Relaxed point defects in Mg2ScSbN4 (P2/c)

Each is one defect in a periodic cell, named by the atoms that it adds and removes. Nearby atoms may have rearranged, and its site needn't be the most stable one. Unless it was free, the lattice is the bulk crystal's, which may come from another functional.

N in place of one Sc atom (Mg24N49Sb12Sc11, charge -4), loosely relaxed in r2SCAN+rVV10:
96
Lattice="9.0433 0 5.145 7.2462 -6.2742 -5.0863 7.2462 6.2742 -5.0863" pbc="T T T"
Sb 14.055 0.954 -8.893
N 12.246 -2.307 -7.573
N 14.872 -0.753 -7.593
N 12.317 0.663 -7.647
Sc 13.111 2.506 -6.562
Mg 10.45 -2.383 -6.368
Sb 13.159 -0.786 -6.357
Mg 10.429 0.81 -6.356
Sb 18.573 -0.827 -6.322
Mg 15.849 0.785 -6.321
Mg 10.305 3.881 -6.262
N 8.72 -2.305 -5.226
N 8.538 -5.562 -5.067
N 14.031 -2.303 -5.1
N 11.426 -0.721 -5.108
N 16.843 -0.742 -5.074
N 8.541 0.729 -5.056
N 8.584 3.966 -5.115
N 11.342 -3.95 -5.02
N 13.953 0.719 -5.047
N 19.37 0.691 -5.019
N 11.313 2.297 -5.007
N 16.79 2.297 -4.991
Mg 14.933 2.399 -3.852
Sc 12.248 3.904 -3.864
Mg 9.428 -3.801 -3.83
Sc 12.237 -2.366 -3.792
Mg 9.431 -0.85 -3.797
Mg 20.406 -0.833 -3.774
Sb 6.8 0.752 -3.809
Sb 12.229 0.828 -3.832
Sb 17.647 0.797 -3.756
Mg 9.502 2.371 -3.787
Sc 6.806 3.911 -3.814
Mg 9.504 5.495 -3.771
Mg 14.944 -3.886 -3.75
Sc 17.657 -2.396 -3.75
Mg 14.93 -0.814 -3.749
N 5.303 -2.733 -3.166
N 13.097 -3.972 -2.555
N 5.08 0.802 -2.586
N 7.694 2.335 -2.575
N 13.128 2.316 -2.57
N 10.514 -5.565 -2.489
N 7.811 -4.097 -2.51
N 10.42 -2.3 -2.487
N 13.029 -0.698 -2.514
N 18.464 -0.715 -2.482
N 10.515 0.728 -2.545
N 15.943 0.719 -2.538
N 18.554 2.301 -2.539
N 10.435 3.96 -2.46
N 15.875 3.961 -2.456
N 13.057 5.531 -2.475
N 15.851 -2.314 -2.448
N 7.675 -0.597 -2.44
N 4.771 -2.032 -2.056
Mg 8.519 -2.397 -1.404
Mg 14.054 -5.537 -1.294
Sc 11.289 -3.887 -1.255
Mg 3.193 0.79 -1.27
Mg 14.044 0.828 -1.26
Mg 8.646 0.853 -1.252
Sc 5.893 2.398 -1.275
Sc 11.339 2.382 -1.252
Sb 11.328 -0.809 -1.249
Sb 6.002 -0.716 -1.198
Sc 16.721 2.355 -1.219
Mg 8.603 3.894 -1.247
Mg 14.052 3.882 -1.238
Sc 16.727 -3.864 -1.143
Sb 16.748 -0.865 -1.147
Mg 14.145 -2.418 -1.002
N 14.939 -4.179 -0.098
N 15.009 -0.593 -0.065
N 6.844 -2.288 -0.002
N 12.195 -2.305 -0.033
N 9.62 -0.704 0.008
N 12.22 3.954 -0.004
N 15.031 5.507 0.022
N 4.15 -0.645 0.11
N 12.152 0.708 0.057
N 6.724 0.775 0.101
N 9.536 2.314 0.081
N 14.966 2.33 0.09
Mg 13.132 -4.054 1.176
Sc 10.436 -2.386 1.312
Mg 13.287 -0.936 1.318
Mg 7.744 -0.825 1.299
Sb 4.951 0.835 1.324
Sb 10.442 0.798 1.322
Mg 13.154 2.352 1.322
N 8.705 0.714 2.519
N 11.319 2.287 2.522
N 11.204 -0.728 2.637
Sb 9.487 -0.795 3.874

N in place of one Sc atom (Mg24N49Sb12Sc11, charge +1, atomic moments summing to 0.7 μB), loosely relaxed in r2SCAN+rVV10:
96
Lattice="9.0433 0 5.145 7.2462 -6.2742 -5.0863 7.2462 6.2742 -5.0863" pbc="T T T"
Sb 14.115 0.867 -8.792
N 12.247 -2.308 -7.573
N 14.857 -0.756 -7.576
N 12.327 0.737 -7.646
Mg 10.469 -2.39 -6.372
Sc 13.233 2.365 -6.404
Sb 13.145 -0.815 -6.33
Sb 18.567 -0.823 -6.326
Mg 10.432 0.81 -6.345
Mg 15.874 0.772 -6.285
Mg 10.303 3.882 -6.278
N 8.754 -2.332 -5.212
N 14.021 -2.307 -5.089
N 11.431 -0.71 -5.094
N 16.852 -0.728 -5.06
N 11.321 2.328 -5.066
N 8.541 3.976 -5.107
N 8.511 -5.531 -5.043
N 11.346 -3.982 -5.006
N 8.473 0.667 -5.033
N 13.948 0.725 -5.022
N 19.395 0.727 -5.013
N 16.761 2.275 -4.952
N 5.954 -2.34 -4.084
Mg 14.949 -3.886 -3.753
Mg 9.455 -3.828 -3.79
Sc 12.205 -2.379 -3.787
Sc 17.664 -2.38 -3.768
Mg 9.438 -0.866 -3.778
Mg 20.39 -0.797 -3.763
Sb 12.216 0.816 -3.81
Mg 9.506 2.39 -3.772
Mg 14.926 2.387 -3.806
Sc 6.784 3.897 -3.793
Sc 12.21 3.888 -3.842
Mg 9.486 5.465 -3.768
Mg 14.939 -0.82 -3.75
Sb 6.844 0.787 -3.709
Sb 17.652 0.794 -3.737
N 5.201 -2.327 -2.861
N 10.509 0.73 -2.555
N 7.684 2.347 -2.563
N 13.108 2.316 -2.585
N 10.526 -5.585 -2.549
N 7.77 -4.079 -2.458
N 13.12 -3.97 -2.529
N 10.416 -2.306 -2.46
N 13.039 -0.725 -2.454
N 18.481 -0.707 -2.473
N 5.077 0.706 -2.55
N 18.532 2.311 -2.495
N 10.429 3.966 -2.477
N 13.035 5.53 -2.509
N 15.869 -2.319 -2.439
N 7.688 -0.604 -2.413
N 15.906 0.656 -2.434
N 15.83 3.966 -2.42
Mg 8.543 -2.386 -1.374
Mg 13.982 -5.531 -1.303
Mg 13.978 -2.378 -1.301
Sb 5.984 -0.775 -1.285
Mg 3.184 0.804 -1.258
Mg 13.978 0.862 -1.285
Mg 13.996 3.879 -1.278
Sc 11.291 -3.902 -1.223
Sb 16.815 -0.911 -1.161
Sb 11.291 -0.815 -1.23
Mg 8.627 0.847 -1.211
Sc 16.709 2.349 -1.198
Sc 5.897 2.389 -1.235
Sc 11.309 2.384 -1.243
Mg 8.6 3.894 -1.234
Sc 16.812 -3.83 -1.147
N 6.776 -2.309 -0.072
N 4.184 -0.774 -0.102
N 12.159 -2.314 0.003
N 12.228 3.965 -0.013
N 9.59 -0.694 0.051
N 6.699 0.726 0.077
N 12.134 0.717 0.058
N 14.936 2.203 0.128
N 9.525 2.317 0.093
N 15.018 5.696 0.056
N 14.951 -3.563 0.317
N 14.986 -1.126 0.284
Mg 13.037 -3.955 1.334
Sc 10.381 -2.38 1.321
Mg 7.701 -0.81 1.298
Mg 13.032 -0.762 1.336
Sb 4.979 0.816 1.296
Sb 10.4 0.825 1.335
Mg 13.127 2.37 1.323
N 11.306 2.289 2.546
N 11.224 -0.736 2.647
N 8.675 0.74 2.61
Sb 9.477 -0.783 3.886

N in place of one Sc atom (Mg24N49Sb12Sc11, charge -1, atomic moments summing to 0.7 μB), loosely relaxed in r2SCAN+rVV10:
96
Lattice="9.0433 0 5.145 7.2462 -6.2742 -5.0863 7.2462 6.2742 -5.0863" pbc="T T T"
Sb 14.026 0.877 -8.929
N 12.312 0.734 -7.656
N 12.239 -2.302 -7.58
N 14.845 -0.72 -7.591
Mg 10.43 -2.382 -6.371
Sb 13.143 -0.818 -6.354
Mg 10.418 0.803 -6.356
Sb 18.558 -0.832 -6.319
Mg 15.872 0.768 -6.311
Sc 13.255 2.283 -6.315
Mg 10.364 3.875 -6.304
N 8.703 -2.315 -5.202
N 8.532 -5.567 -5.058
N 14.018 -2.301 -5.1
N 11.438 -0.7 -5.108
N 16.833 -0.743 -5.069
N 11.347 2.323 -5.054
N 8.598 3.962 -5.123
N 11.337 -3.963 -5.02
N 8.53 0.717 -5.044
N 13.957 0.72 -5.012
N 19.352 0.69 -5.029
N 16.774 2.298 -4.996
Mg 9.419 -3.803 -3.831
Sc 12.222 -2.372 -3.78
Mg 9.416 -0.856 -3.787
Mg 20.371 -0.823 -3.768
Sb 6.801 0.761 -3.804
Sb 12.21 0.816 -3.789
Sb 17.644 0.797 -3.753
Mg 9.5 2.374 -3.796
Mg 14.971 2.384 -3.767
Sc 6.804 3.892 -3.818
Sc 12.223 3.897 -3.813
Mg 9.485 5.476 -3.782
Mg 14.942 -3.88 -3.743
Sc 17.647 -2.389 -3.739
Mg 14.934 -0.823 -3.741
N 5.874 -2.561 -3.26
N 13.089 -3.968 -2.555
N 5.072 0.71 -2.556
N 7.678 2.33 -2.569
N 13.117 2.322 -2.576
N 10.488 -5.571 -2.524
N 7.699 -4.06 -2.505
N 4.986 -2.268 -2.467
N 10.409 -2.3 -2.47
N 13.025 -0.705 -2.497
N 18.453 -0.715 -2.47
N 10.498 0.733 -2.547
N 15.938 0.719 -2.516
N 18.577 2.309 -2.536
N 10.425 3.969 -2.482
N 15.869 3.959 -2.457
N 13.028 5.544 -2.504
N 15.84 -2.317 -2.432
N 7.651 -0.598 -2.406
Mg 8.538 -2.365 -1.37
Mg 14.029 -5.529 -1.289
Mg 3.17 0.813 -1.267
Mg 14.045 0.838 -1.26
Sc 5.894 2.414 -1.259
Sc 11.294 -3.894 -1.243
Sb 11.316 -0.813 -1.25
Sb 5.996 -0.668 -1.173
Mg 8.645 0.867 -1.243
Sc 11.319 2.393 -1.237
Sc 16.738 2.355 -1.209
Mg 8.597 3.893 -1.24
Mg 14.047 3.888 -1.219
Sc 16.712 -3.859 -1.125
Mg 14.097 -2.412 -1.097
Sb 16.733 -0.873 -1.129
N 6.78 -2.293 -0.063
N 14.88 -4.148 -0.048
N 12.229 -2.308 0.008
N 4.193 -0.711 -0.024
N 9.621 -0.705 0.021
N 14.974 -0.619 -0.018
N 12.126 0.738 0.045
N 12.207 3.964 -0.007
N 15.027 5.515 0.023
N 6.713 0.774 0.117
N 9.521 2.323 0.087
N 14.955 2.322 0.105
Mg 13.115 -4.041 1.196
Mg 13.147 -0.714 1.213
Sc 10.431 -2.388 1.316
Mg 7.732 -0.818 1.312
Sb 4.943 0.844 1.322
Sb 10.42 0.826 1.326
Mg 13.13 2.401 1.314
N 8.712 0.694 2.547
N 11.313 2.289 2.533
N 11.257 -0.746 2.63
Sb 9.503 -0.814 3.874

N in place of one Sc atom (Mg24N49Sb12Sc11, charge -3, atomic moments summing to 0.7 μB), loosely relaxed in r2SCAN+rVV10:
96
Lattice="9.0433 0 5.145 7.2462 -6.2742 -5.0863 7.2462 6.2742 -5.0863" pbc="T T T"
Sb 14.048 0.92 -8.91
N 12.307 0.669 -7.652
N 12.246 -2.311 -7.575
N 14.864 -0.739 -7.597
Sc 13.124 2.426 -6.494
Mg 10.445 -2.385 -6.365
Sb 13.152 -0.794 -6.357
Mg 10.417 0.799 -6.352
Sb 18.566 -0.829 -6.321
Mg 15.848 0.795 -6.331
Mg 10.322 3.871 -6.251
N 8.715 -2.307 -5.221
N 8.543 -5.563 -5.064
N 14.031 -2.298 -5.103
N 11.427 -0.722 -5.107
N 16.835 -0.74 -5.078
N 8.546 0.727 -5.055
N 13.942 0.738 -5.054
N 8.592 3.964 -5.115
N 11.344 -3.953 -5.02
N 19.362 0.685 -5.026
N 11.318 2.294 -5.005
N 16.786 2.302 -4.997
Mg 14.948 -3.885 -3.751
Mg 9.42 -3.801 -3.826
Sc 12.232 -2.367 -3.79
Mg 9.43 -0.854 -3.795
Mg 14.932 -0.811 -3.754
Mg 20.393 -0.838 -3.771
Sb 6.809 0.753 -3.819
Sb 12.222 0.822 -3.82
Sb 17.645 0.796 -3.76
Mg 9.504 2.369 -3.784
Mg 14.944 2.401 -3.834
Sc 6.809 3.905 -3.818
Sc 12.249 3.901 -3.847
Mg 9.504 5.491 -3.773
Sc 17.654 -2.396 -3.749
N 5.28 -2.658 -3.2
N 13.098 -3.971 -2.557
N 5.086 0.766 -2.574
N 7.691 2.331 -2.573
N 13.129 2.319 -2.572
N 10.505 -5.562 -2.502
N 7.744 -4.066 -2.517
N 10.417 -2.301 -2.479
N 13.029 -0.699 -2.512
N 18.457 -0.717 -2.48
N 10.516 0.724 -2.539
N 15.944 0.725 -2.542
N 18.572 2.3 -2.541
N 10.435 3.962 -2.467
N 15.881 3.962 -2.457
N 13.049 5.538 -2.48
N 15.849 -2.315 -2.449
N 7.659 -0.598 -2.432
N 4.843 -2.105 -2.048
Mg 8.517 -2.387 -1.393
Mg 14.055 -5.537 -1.297
Sc 11.292 -3.889 -1.253
Mg 3.183 0.804 -1.262
Mg 14.051 0.835 -1.268
Mg 8.653 0.854 -1.252
Sc 5.899 2.409 -1.27
Sb 11.328 -0.814 -1.245
Sb 5.998 -0.688 -1.192
Sc 11.339 2.384 -1.245
Sc 16.728 2.352 -1.218
Mg 8.605 3.895 -1.247
Mg 14.054 3.885 -1.231
Sc 16.724 -3.862 -1.139
Sb 16.745 -0.867 -1.147
Mg 14.135 -2.418 -1.037
N 14.929 -4.173 -0.087
N 15.006 -0.587 -0.07
N 6.817 -2.279 -0.023
N 12.214 -2.312 -0.021
N 9.629 -0.707 0.016
N 12.218 3.956 -0.004
N 15.034 5.507 0.022
N 4.178 -0.652 0.075
N 12.155 0.711 0.059
N 6.727 0.777 0.104
N 9.537 2.313 0.081
N 14.968 2.33 0.095
Mg 13.136 -4.084 1.166
Sc 10.447 -2.388 1.316
Mg 7.748 -0.822 1.301
Mg 13.258 -0.846 1.269
Sb 4.952 0.839 1.324
Sb 10.442 0.804 1.325
Mg 13.153 2.364 1.326
N 8.717 0.704 2.527
N 11.321 2.287 2.525
N 11.238 -0.738 2.64
Sb 9.499 -0.802 3.875

Mg in place of one N atom (Mg25N47Sb12Sc12, charge +1), loosely relaxed in r2SCAN+rVV10:
96
Lattice="9.0433 0 5.145 7.2462 -6.2742 -5.0863 7.2462 6.2742 -5.0863" pbc="T T T"
Sb 14.106 0.879 -8.906
N 12.369 0.729 -7.672
N 12.208 -2.322 -7.564
N 14.864 -0.826 -7.488
Mg 10.381 -2.42 -6.357
Mg 10.418 0.808 -6.366
Sb 13.125 -0.829 -6.347
Sb 18.552 -0.848 -6.297
Mg 15.817 0.814 -6.318
Sc 13.137 2.381 -6.348
Mg 10.41 3.879 -6.349
N 13.973 -2.354 -5.081
N 8.564 -2.318 -5.134
N 11.401 -0.719 -5.108
N 16.833 -0.732 -5.062
N 8.524 0.708 -5.074
N 19.343 0.715 -5.055
N 11.153 -4.037 -5.018
N 13.947 0.701 -5.042
N 11.333 2.3 -5.021
N 16.753 2.3 -5.006
N 8.603 3.877 -5.047
Mg 9.7 -5.546 -4.733
Mg 14.91 -3.904 -3.795
Sc 6.733 -2.355 -3.81
Sc 12.207 -2.367 -3.8
Sc 17.663 -2.377 -3.781
Mg 14.928 -0.813 -3.779
Mg 20.392 -0.794 -3.768
Mg 9.507 -0.734 -3.811
Sb 6.804 0.827 -3.835
Sb 12.236 0.813 -3.804
Sb 17.642 0.818 -3.766
Mg 9.506 2.28 -3.802
Mg 14.949 2.384 -3.774
Sc 6.741 3.912 -3.837
Sc 12.217 3.869 -3.792
Mg 9.391 -3.447 -3.564
Mg 9.34 5.023 -3.459
N 10.364 -5.6 -2.676
N 13.058 -3.983 -2.58
N 5.123 0.726 -2.637
N 10.508 0.731 -2.56
N 7.662 2.286 -2.56
N 13.133 2.314 -2.576
N 7.659 -3.815 -2.457
N 4.977 -2.296 -2.496
N 15.849 -2.315 -2.457
N 7.597 -0.699 -2.521
N 13.035 -0.73 -2.505
N 18.462 -0.727 -2.468
N 15.931 0.722 -2.522
N 18.554 2.3 -2.548
N 12.986 5.557 -2.491
N 10.432 -2.232 -2.442
N 10.465 3.878 -2.384
N 15.893 4.015 -2.44
Mg 3.361 0.746 -1.822
Sc 16.638 -3.873 -1.271
Mg 14.002 -2.384 -1.258
Sb 5.876 -0.817 -1.278
Mg 8.584 0.808 -1.266
Mg 14.05 0.821 -1.254
Sc 5.883 2.381 -1.29
Mg 14.024 -5.475 -1.22
Sc 11.29 -3.892 -1.231
Mg 8.559 -2.314 -1.16
Sb 11.317 -0.793 -1.247
Sb 16.738 -0.805 -1.224
Sc 11.339 2.345 -1.23
Sc 16.762 2.406 -1.205
Mg 8.562 3.806 -1.153
Mg 14.062 3.914 -1.234
N 12.2 -2.336 -0.075
N 4.043 -0.671 -0.059
N 6.732 -2.259 0.014
N 9.569 -0.709 -0.026
N 15.02 -0.698 0.01
N 6.643 0.712 0.024
N 12.134 0.724 0.036
N 12.215 3.964 0.002
N 14.976 5.528 0.037
N 14.896 -3.906 0.063
N 9.509 2.308 0.065
N 14.951 2.31 0.081
Mg 13.136 -0.864 1.204
Mg 13.135 2.444 1.236
Mg 13.12 -3.894 1.313
Sc 10.429 -2.364 1.31
Mg 7.68 -0.79 1.317
Sb 4.984 0.803 1.305
Sb 10.351 0.801 1.268
N 11.32 -0.765 2.408
N 8.606 0.792 2.472
N 11.27 2.276 2.531
Sb 9.546 -0.769 3.868

Mg in place of one N atom (Mg25N47Sb12Sc12, charge +3), loosely relaxed in r2SCAN+rVV10:
96
Lattice="9.0433 0 5.145 7.2462 -6.2742 -5.0863 7.2462 6.2742 -5.0863" pbc="T T T"
Sb 14.057 0.836 -8.919
N 12.337 0.722 -7.686
N 12.219 -2.314 -7.578
N 14.837 -0.741 -7.577
Mg 10.392 -2.393 -6.36
Sb 13.109 -0.81 -6.355
Mg 10.411 0.815 -6.372
Sc 13.115 2.375 -6.358
Sb 18.552 -0.847 -6.307
Mg 15.826 0.817 -6.333
Mg 10.407 3.903 -6.348
N 8.57 -2.298 -5.136
N 13.984 -2.325 -5.108
N 11.397 -0.716 -5.106
N 16.825 -0.732 -5.083
N 8.521 0.732 -5.072
N 13.938 0.712 -5.058
N 19.346 0.713 -5.058
N 8.572 4.017 -5.117
N 11.189 -4.033 -5.024
N 11.319 2.309 -5.035
N 16.756 2.309 -5.015
Mg 14.913 -3.877 -3.785
Sc 12.219 -2.352 -3.798
Sc 17.659 -2.366 -3.785
Sc 6.745 -2.349 -3.815
Mg 14.927 -0.802 -3.789
Mg 20.353 -0.797 -3.763
Mg 9.512 -0.724 -3.81
Sb 6.809 0.823 -3.834
Sb 12.229 0.815 -3.804
Sb 17.641 0.814 -3.78
Mg 9.521 2.272 -3.787
Mg 14.929 2.372 -3.79
Sc 6.713 3.881 -3.826
Sc 12.211 3.87 -3.798
Mg 9.43 -3.429 -3.608
Mg 9.327 5.021 -3.453
N 10.405 -5.608 -2.659
N 13.087 -3.971 -2.57
N 7.674 -3.917 -2.565
N 5.137 0.719 -2.631
N 7.673 2.316 -2.582
N 13.113 2.302 -2.572
N 4.976 -2.29 -2.507
N 15.846 -2.317 -2.459
N 7.609 -0.714 -2.517
N 13.03 -0.728 -2.496
N 18.455 -0.721 -2.473
N 10.504 0.725 -2.544
N 15.927 0.722 -2.53
N 18.534 2.309 -2.545
N 15.84 3.959 -2.472
N 13.006 5.544 -2.489
N 10.44 -2.237 -2.432
N 10.45 3.865 -2.388
Mg 3.393 0.821 -1.794
Sc 16.672 -3.833 -1.26
Mg 14.006 -2.375 -1.258
Sb 5.885 -0.822 -1.277
Mg 8.588 0.802 -1.254
Mg 14.048 0.81 -1.258
Sc 5.895 2.387 -1.275
Mg 14.012 3.87 -1.259
Mg 14.006 -5.465 -1.213
Sc 11.297 -3.896 -1.233
Mg 8.578 -2.328 -1.178
Sb 11.316 -0.796 -1.23
Sb 16.739 -0.801 -1.233
Sc 11.331 2.336 -1.226
Sc 16.744 2.371 -1.228
Mg 8.578 3.8 -1.141
N 6.739 -2.292 -0.024
N 12.199 -2.323 -0.027
N 4.092 -0.672 -0.046
N 9.576 -0.716 0.017
N 15.026 -0.707 0.007
N 6.682 0.718 0.036
N 12.207 3.961 -0.002
N 15.004 5.552 0.012
N 14.937 -3.957 0.081
N 12.125 0.705 0.088
N 9.492 2.295 0.094
N 14.949 2.311 0.076
Mg 2.55 0.703 0.392
Mg 13.167 -0.854 1.219
Mg 13.126 2.449 1.229
Mg 13.111 -3.895 1.325
Sc 10.413 -2.39 1.302
Mg 7.673 -0.824 1.293
Sb 5.031 0.801 1.318
Sb 10.358 0.815 1.289
N 11.272 2.294 2.533
N 11.197 -0.703 2.621
N 8.668 0.725 2.588
Sb 9.424 -0.86 3.814

Mg in place of one N atom (Mg25N47Sb12Sc12, charge +5), loosely relaxed in r2SCAN+rVV10:
96
Lattice="9.0433 0 5.145 7.2462 -6.2742 -5.0863 7.2462 6.2742 -5.0863" pbc="T T T"
Sb 13.837 0.848 -8.797
N 12.224 -2.316 -7.574
N 14.722 -0.676 -7.555
N 12.21 0.737 -7.622
Mg 10.381 -2.363 -6.366
Sb 18.579 -0.856 -6.308
Sb 13.069 -0.834 -6.303
Mg 10.395 0.83 -6.343
Mg 15.791 0.823 -6.303
Sc 13.093 2.394 -6.32
Mg 10.456 3.906 -6.346
N 11.132 -4.171 -5.102
N 8.584 -2.311 -5.146
N 13.97 -2.345 -5.094
N 11.377 -0.74 -5.083
N 16.814 -0.727 -5.109
N 19.339 0.716 -5.054
N 8.536 0.759 -5.06
N 13.913 0.7 -5.047
N 11.315 2.306 -5.012
N 16.765 2.314 -5.01
N 8.659 4.379 -5.033
Mg 14.892 -3.916 -3.78
Sc 12.211 -2.367 -3.768
Sc 6.799 -2.342 -3.828
Sc 17.658 -2.341 -3.81
Mg 9.519 -0.788 -3.797
Mg 14.913 -0.802 -3.784
Sb 6.838 0.835 -3.836
Sb 12.221 0.807 -3.78
Sb 17.634 0.822 -3.787
Mg 14.913 2.368 -3.815
Sc 6.721 3.904 -3.802
Sc 12.218 3.865 -3.785
Mg 9.524 -3.676 -3.686
Mg 20.303 -0.796 -3.73
Mg 9.562 2.278 -3.731
Mg 9.237 5.081 -3.151
N 10.367 -5.675 -2.756
N 7.683 -4 -2.634
N 13.055 -3.997 -2.584
N 5.18 0.717 -2.642
N 13.122 2.279 -2.557
N 7.703 2.351 -2.59
N 5.01 -2.304 -2.528
N 10.425 -2.302 -2.452
N 15.831 -2.3 -2.461
N 13.027 -0.755 -2.494
N 7.656 -0.721 -2.525
N 18.443 -0.695 -2.481
N 10.511 0.698 -2.519
N 15.932 0.741 -2.522
N 18.518 2.352 -2.516
N 15.827 3.941 -2.483
N 13.031 5.541 -2.479
N 10.464 3.839 -2.365
Mg 3.458 1.075 -1.84
Sc 16.672 -3.766 -1.31
Mg 14.002 -2.353 -1.255
Sb 5.954 -0.843 -1.297
Mg 14.05 0.801 -1.257
Sc 16.736 2.332 -1.258
Sc 5.936 2.364 -1.271
Mg 13.987 3.836 -1.295
Mg 13.985 -5.446 -1.228
Sc 11.308 -3.905 -1.245
Mg 8.617 -2.361 -1.215
Sb 11.319 -0.819 -1.226
Sb 16.75 -0.788 -1.227
Mg 8.62 0.784 -1.242
Sc 11.343 2.315 -1.213
Mg 8.578 3.719 -1.049
N 4.322 -0.803 -0.059
N 6.8 -2.337 -0.047
N 12.202 -2.33 -0.011
N 15.049 -0.699 0.003
N 6.723 0.723 0.031
N 12.228 3.978 -0.003
N 15.027 5.63 0.036
N 14.967 -3.978 0.083
N 9.612 -0.721 0.057
Mg 2.595 0.074 0.08
N 12.148 0.698 0.107
N 9.505 2.279 0.112
N 14.992 2.356 0.069
Mg 7.676 -0.828 1.247
Mg 13.212 -0.827 1.238
Mg 13.154 2.499 1.178
Mg 13.082 -3.841 1.344
Sc 10.416 -2.402 1.287
Sb 5.012 0.761 1.273
Sb 10.39 0.842 1.308
N 11.253 2.385 2.496
N 8.672 0.742 2.606
N 11.213 -0.556 2.799
Sb 9.336 -0.882 3.743

Mg in place of one N atom (Mg25N47Sb12Sc12, charge +2, atomic moments summing to 0.7 μB), loosely relaxed in r2SCAN+rVV10:
96
Lattice="9.0433 0 5.145 7.2462 -6.2742 -5.0863 7.2462 6.2742 -5.0863" pbc="T T T"
Sb 14.072 0.853 -8.907
N 12.349 0.726 -7.675
N 12.214 -2.32 -7.573
N 14.851 -0.784 -7.531
Mg 10.386 -2.408 -6.361
Sb 13.115 -0.824 -6.351
Mg 10.414 0.811 -6.369
Sc 13.125 2.378 -6.35
Sb 18.551 -0.847 -6.301
Mg 15.822 0.815 -6.325
Mg 10.412 3.889 -6.348
N 8.568 -2.308 -5.137
N 13.978 -2.342 -5.094
N 11.399 -0.719 -5.106
N 16.828 -0.733 -5.072
N 8.523 0.719 -5.072
N 13.941 0.704 -5.052
N 19.343 0.715 -5.056
N 8.593 3.936 -5.079
N 11.165 -4.036 -5.022
N 11.328 2.304 -5.027
N 16.753 2.306 -5.01
Mg 9.74 -5.557 -4.714
Mg 14.913 -3.896 -3.788
Sc 6.741 -2.351 -3.815
Sc 12.215 -2.36 -3.796
Sc 17.659 -2.372 -3.783
Mg 14.926 -0.807 -3.783
Mg 20.372 -0.797 -3.766
Mg 9.511 -0.727 -3.811
Sb 6.806 0.822 -3.835
Sb 12.233 0.814 -3.803
Sb 17.639 0.817 -3.773
Mg 9.512 2.281 -3.799
Mg 14.938 2.376 -3.782
Sc 6.73 3.897 -3.833
Sc 12.216 3.869 -3.794
Mg 9.413 -3.437 -3.588
Mg 9.338 5.023 -3.457
N 10.382 -5.607 -2.668
N 13.071 -3.978 -2.574
N 5.13 0.724 -2.634
N 10.508 0.729 -2.553
N 7.668 2.3 -2.571
N 13.124 2.31 -2.574
N 7.666 -3.867 -2.509
N 4.979 -2.294 -2.501
N 15.845 -2.314 -2.458
N 7.605 -0.707 -2.519
N 13.032 -0.73 -2.501
N 18.458 -0.723 -2.472
N 15.928 0.722 -2.526
N 18.545 2.305 -2.547
N 15.87 3.991 -2.452
N 12.995 5.552 -2.491
N 10.435 -2.235 -2.437
N 10.458 3.871 -2.385
Mg 3.379 0.786 -1.804
Sc 16.654 -3.85 -1.269
Mg 14.004 -2.377 -1.255
Sb 5.883 -0.818 -1.28
Mg 8.589 0.805 -1.263
Mg 14.048 0.816 -1.255
Sc 5.893 2.384 -1.286
Mg 14.013 -5.471 -1.218
Sc 11.294 -3.892 -1.23
Mg 8.569 -2.322 -1.17
Sb 11.317 -0.795 -1.24
Sb 16.739 -0.801 -1.228
Sc 11.336 2.341 -1.228
Sc 16.754 2.391 -1.217
Mg 14.04 3.897 -1.245
Mg 8.569 3.805 -1.148
N 4.066 -0.669 -0.054
N 6.736 -2.275 -0.004
N 12.199 -2.329 -0.05
N 9.573 -0.713 -0.007
N 15.022 -0.703 0.008
N 6.661 0.715 0.031
N 12.21 3.963 0.001
N 14.989 5.54 0.026
N 14.915 -3.933 0.072
N 12.13 0.714 0.06
N 9.501 2.301 0.078
N 14.95 2.311 0.079
Mg 13.143 -0.859 1.22
Mg 13.131 2.445 1.231
Mg 13.115 -3.893 1.318
Sc 10.418 -2.376 1.309
Mg 7.679 -0.805 1.309
Sb 5.003 0.804 1.31
Sb 10.355 0.808 1.277
N 11.269 -0.739 2.5
N 8.636 0.758 2.522
N 11.27 2.283 2.532
Sb 9.496 -0.806 3.846
